Relaxed surfaces of NiO (Fm-3m)

Miller indices refer to the conventional cell with roughly a = 4.2 Å. A slab's termination, or an adsorbate's site, needn't be the most stable one. Unless it was free, the lattice is the bulk crystal's, which may come from another functional.

A (110) slab with OH added as an adsorbate (1 H, 10 Ni and 11 O atoms, net moment 3 μB), relaxed in r2SCAN with the first 12 atoms held:
22
Lattice="5.0864 0 0 -1.7081 4.8111 0 0 0 19.8751" pbc="T T F"
Ni 0 0 5.829
O 3.388 1.203 5.828
Ni 1.689 2.406 5.829
O -0.009 3.608 5.828
Ni 2.543 0 7.169
O 0.845 1.203 7.197
Ni -0.854 2.406 7.169
O 2.534 3.608 7.197
Ni 0 0 8.688
O 3.388 1.203 8.688
Ni 1.689 2.406 8.688
O -0.009 3.608 8.688
O 0.796 1.146 10.017
Ni 2.572 0.083 10.179
Ni -0.793 2.429 10.226
O 2.57 3.669 10.292
O 3.226 1.4 11.479
O 0.178 3.642 11.478
Ni 0.22 0.055 11.616
Ni 1.771 2.53 11.643
O 0.972 1.352 12.849
H 1.725 0.913 13.267

A (110) slab with OH added as an adsorbate (1 H, 10 Ni and 11 O atoms, net moment 3 μB), relaxed in r2SCAN with the first 12 atoms held:
22
Lattice="5.0864 0 0 -1.7081 4.8111 0 0 0 19.8751" pbc="T T F"
Ni 0 0 5.829
O 3.388 1.203 5.828
Ni 1.689 2.406 5.829
O -0.009 3.608 5.828
Ni 2.543 0 7.169
O 0.845 1.203 7.197
Ni -0.854 2.406 7.169
O 2.534 3.608 7.197
Ni 0 0 8.688
O 3.388 1.203 8.688
Ni 1.689 2.406 8.688
O -0.009 3.608 8.688
O 2.48 3.557 10.018
Ni 2.595 0.022 10.221
Ni -0.827 2.496 10.189
O 0.889 1.266 10.301
O 3.563 1.237 11.486
O -0.181 3.826 11.489
Ni 1.91 2.47 11.621
Ni 0.067 0.149 11.65
O 2.605 3.804 12.848
H 1.847 4.312 13.17

A (110) slab (10 Ni and 10 O atoms), relaxed in r2SCAN with the first 12 atoms held:
20
Lattice="5.0864 0 0 -1.7081 4.8111 0 0 0 19.8751" pbc="T T F"
Ni 0 0 5.829
O 3.388 1.203 5.828
Ni 1.689 2.406 5.829
O -0.009 3.608 5.828
Ni 2.543 0 7.169
O 0.845 1.203 7.197
Ni -0.854 2.406 7.169
O 2.534 3.608 7.197
Ni 0 0 8.688
O 3.388 1.203 8.688
Ni 1.689 2.406 8.688
O -0.009 3.608 8.688
O 0.847 1.204 10.18
Ni -0.852 2.403 10.21
O 2.536 3.611 10.179
Ni 0.837 4.809 10.209
Ni 1.705 2.401 11.549
O -0.011 3.605 11.549
Ni -1.691 4.804 11.548
O 3.386 1.203 11.551

A (110) slab (10 Ni and 10 O atoms), relaxed in HSE06+D4 with the first 12 atoms held:
20
Lattice="5.0864 0 0 -1.7081 4.8111 0 0 0 19.8751" pbc="T T F"
Ni 0 0 5.829
O 3.388 1.203 5.828
Ni 1.689 2.406 5.829
O -0.009 3.608 5.828
Ni 2.543 0 7.169
O 0.845 1.203 7.197
Ni -0.854 2.406 7.169
O 2.534 3.608 7.197
Ni 0 0 8.688
O 3.388 1.203 8.688
Ni 1.689 2.406 8.688
O -0.009 3.608 8.688
Ni 2.543 0 10.204
O 0.845 1.203 10.187
Ni -0.854 2.406 10.204
O 2.534 3.608 10.187
Ni 0 0 11.533
Ni 1.689 2.406 11.533
O 3.388 1.203 11.565
O -0.009 3.608 11.565

A (110) slab with OH added as an adsorbate (1 H, 10 Ni and 11 O atoms, net moment 3 μB), relaxed in HSE06+D4 with the first 12 atoms held:
22
Lattice="5.0864 0 0 -1.7081 4.8111 0 0 0 19.8751" pbc="T T F"
Ni 0 0 5.829
O 3.388 1.203 5.828
Ni 1.689 2.406 5.829
O -0.009 3.608 5.828
Ni 2.543 0 7.169
O 0.845 1.203 7.197
Ni -0.854 2.406 7.169
O 2.534 3.608 7.197
Ni 0 0 8.688
O 3.388 1.203 8.688
Ni 1.689 2.406 8.688
O -0.009 3.608 8.688
O 0.824 1.174 10.02
Ni 2.557 0.024 10.115
Ni -0.83 2.429 10.178
O 2.55 3.617 10.202
O 3.304 1.159 11.385
O 0.124 3.717 11.389
Ni 0.064 0.122 11.579
Ni 1.716 2.45 11.597
O 0.89 1.318 12.871
H 1.606 0.822 13.275
